Relaxed surfaces of ZnGeO3 (C2/c)

Miller indices refer to the conventional cell with roughly a = 9.8 Å, b = 9.0 Å, c = 5.2 Å, beta = 102.0°. A slab's termination, or an adsorbate's site, needn't be the most stable one. Unless it was free, the lattice is the bulk crystal's, which may come from another functional.

A (010) slab (8 Ge, 24 O and 8 Zn atoms), relaxed in r2SCAN:
40
Lattice="5.1861 0 0 -3.0061 9.5021 0 0 0 22.8895" pbc="T T F"
O 2.486 1.229 7.013
O 2.287 8.273 7.013
Zn 3.89 0 7.348
Ge 1.597 1.958 8.28
Ge -2.01 7.544 8.28
O 1.394 3.692 8.378
O -1.807 5.811 8.378
O -0.101 1.356 8.553
Zn -0.207 4.751 8.594
O -0.312 8.146 8.553
O 2.458 1.371 9.784
O 2.315 8.131 9.784
Ge 4.162 1.871 10.021
O -1.097 3.617 10.033
Zn 2.387 4.751 9.976
O 0.684 5.885 10.033
Ge 0.611 7.631 10.021
Zn 1.297 0 11.198
O -0.322 1.081 11.372
O -0.091 8.422 11.372
O 1.412 3.671 11.518
O -1.825 5.832 11.518
Zn -0.207 4.751 11.691
Zn 3.89 0 12.914
O 2.187 1.134 12.857
Ge 2.114 2.88 12.869
Ge 2.659 6.622 12.869
O -2.6 8.368 12.857
O 3.818 3.38 13.105
O 0.955 6.122 13.105
Zn 1.297 0 14.295
O 1.191 3.395 14.337
O -1.604 6.107 14.337
O -0.304 1.059 14.512
O -0.11 8.443 14.512
Ge -0.507 2.793 14.61
Ge 0.094 6.709 14.61
Zn 2.387 4.751 15.541
O 3.79 3.522 15.876
O 0.983 5.98 15.876

A (010) slab with H added as an adsorbate (8 Ge, 1 H, 24 O and 8 Zn atoms), relaxed in r2SCAN with the first 23 atoms held:
41
Lattice="5.1861 0 0 2.18 9.5021 0 0 0 22.8895" pbc="T T F"
O 2.486 1.229 5.763
O 2.287 8.273 5.763
Zn 3.89 0 6.098
Ge 1.597 1.958 7.03
Ge 3.176 7.544 7.03
O 1.394 3.692 7.128
O 3.38 5.811 7.128
O 5.085 1.356 7.303
Zn 4.98 4.751 7.344
O 4.874 8.146 7.303
O 2.458 1.371 8.534
O 2.315 8.131 8.534
Zn 2.387 4.751 8.726
Ge 4.162 1.871 8.771
O 4.089 3.617 8.783
O 5.87 5.885 8.783
Ge 5.798 7.631 8.771
Zn 1.297 0 9.948
O 4.865 1.081 10.122
O 5.095 8.422 10.122
O 1.412 3.671 10.268
O 3.361 5.832 10.268
Zn 4.98 4.751 10.441
Zn 3.895 0.012 11.636
O 2.203 1.128 11.597
Ge 2.182 2.877 11.586
Ge 2.58 6.621 11.587
O 2.569 8.373 11.607
O 3.878 3.403 11.904
O 6.063 6.09 11.914
Zn 1.295 0.011 13.047
O 1.326 3.358 13.123
O 3.424 6.145 13.149
O 4.88 1.059 13.303
O 5.086 8.472 13.332
Ge 4.786 2.795 13.374
Ge 5.147 6.732 13.351
Zn 2.472 4.672 14.242
O 4.108 3.722 14.684
O 5.937 5.727 14.707
H 5.264 5.011 14.916

A (010) slab with H added as an adsorbate (8 Ge, 1 H, 24 O and 8 Zn atoms), relaxed in r2SCAN with the first 23 atoms held:
41
Lattice="5.1861 0 0 2.18 9.5021 0 0 0 22.8895" pbc="T T F"
O 2.486 1.229 5.763
O 2.287 8.273 5.763
Zn 3.89 0 6.098
Ge 1.597 1.958 7.03
Ge 3.176 7.544 7.03
O 1.394 3.692 7.128
O 3.38 5.811 7.128
O 5.085 1.356 7.303
Zn 4.98 4.751 7.344
O 4.874 8.146 7.303
O 2.458 1.371 8.534
O 2.315 8.131 8.534
Zn 2.387 4.751 8.726
Ge 4.162 1.871 8.771
O 4.089 3.617 8.783
O 5.87 5.885 8.783
Ge 5.798 7.631 8.771
Zn 1.297 0 9.948
O 4.865 1.081 10.122
O 5.095 8.422 10.122
O 1.412 3.671 10.268
O 3.361 5.832 10.268
Zn 4.98 4.751 10.441
Zn 6.057 9.453 11.516
Ge 2.702 6.649 11.632
O 2.624 8.418 11.635
O 2.204 1.157 11.656
Ge 2.127 2.92 11.65
O 3.852 3.413 11.925
O 6.181 6.164 11.901
O 3.634 6.215 13.128
Zn 3.554 9.492 13.06
O 1.228 3.422 13.163
O 5.249 8.557 13.312
Ge 5.344 6.786 13.4
Ge 4.686 2.996 13.487
O 4.968 1.14 13.611
H 4.249 0.62 14.026
Zn 2.393 4.87 14.402
O 6.17 6.065 14.715
O 3.79 3.664 14.779

A (010) slab (8 Ge, 24 O and 8 Zn atoms), relaxed in HSE06+D4 with the first 23 atoms held:
40
Lattice="5.1861 0 0 2.18 9.5021 0 0 0 22.8895" pbc="T T F"
O 2.486 1.229 5.763
O 2.287 8.273 5.763
Zn 3.89 0 6.098
Ge 1.597 1.958 7.03
Ge 3.176 7.544 7.03
O 1.394 3.692 7.128
O 3.38 5.811 7.128
O 5.085 1.356 7.303
Zn 4.98 4.751 7.344
O 4.874 8.146 7.303
O 2.458 1.371 8.534
O 2.315 8.131 8.534
Zn 2.387 4.751 8.726
Ge 4.162 1.871 8.771
O 4.089 3.617 8.783
O 5.87 5.885 8.783
Ge 5.798 7.631 8.771
Zn 1.297 0 9.948
O 4.865 1.081 10.122
O 5.095 8.422 10.122
O 1.412 3.671 10.268
O 3.361 5.832 10.268
Zn 4.98 4.751 10.441
O 2.187 1.139 11.598
Ge 2.114 2.877 11.607
Ge 2.659 6.625 11.607
O 2.586 8.363 11.598
Zn 3.89 0 11.656
O 3.812 3.371 11.846
O 6.147 6.131 11.846
Zn 1.297 0 13.031
O 1.186 3.391 13.063
O 3.587 6.111 13.063
O 4.885 1.065 13.25
Ge 4.68 2.791 13.339
Ge 5.279 6.712 13.339
O 5.074 8.437 13.25
Zn 2.387 4.751 14.275
O 3.794 3.519 14.601
O 6.165 5.983 14.601

A (010) slab with H added as an adsorbate (8 Ge, 1 H, 24 O and 8 Zn atoms), relaxed in HSE06+D4 with the first 23 atoms held:
41
Lattice="5.1861 0 0 2.18 9.5021 0 0 0 22.8895" pbc="T T F"
O 2.486 1.229 5.763
O 2.287 8.273 5.763
Zn 3.89 0 6.098
Ge 1.597 1.958 7.03
Ge 3.176 7.544 7.03
O 1.394 3.692 7.128
O 3.38 5.811 7.128
O 5.085 1.356 7.303
Zn 4.98 4.751 7.344
O 4.874 8.146 7.303
O 2.458 1.371 8.534
O 2.315 8.131 8.534
Zn 2.387 4.751 8.726
Ge 4.162 1.871 8.771
O 4.089 3.617 8.783
O 5.87 5.885 8.783
Ge 5.798 7.631 8.771
Zn 1.297 0 9.948
O 4.865 1.081 10.122
O 5.095 8.422 10.122
O 1.412 3.671 10.268
O 3.361 5.832 10.268
Zn 4.98 4.751 10.441
Zn 3.898 0.023 11.623
O 2.201 1.131 11.596
Ge 2.182 2.873 11.573
Ge 2.584 6.633 11.565
O 2.572 8.371 11.604
O 3.872 3.402 11.891
O 6.078 6.101 11.897
Zn 1.296 0.019 13.05
O 1.319 3.364 13.098
O 3.435 6.15 13.111
O 4.873 1.07 13.301
Ge 5.143 6.731 13.302
O 5.089 8.45 13.335
Ge 4.782 2.799 13.354
Zn 2.459 4.671 14.209
O 5.895 5.747 14.649
O 4.11 3.75 14.651
H 5.231 5.021 14.852
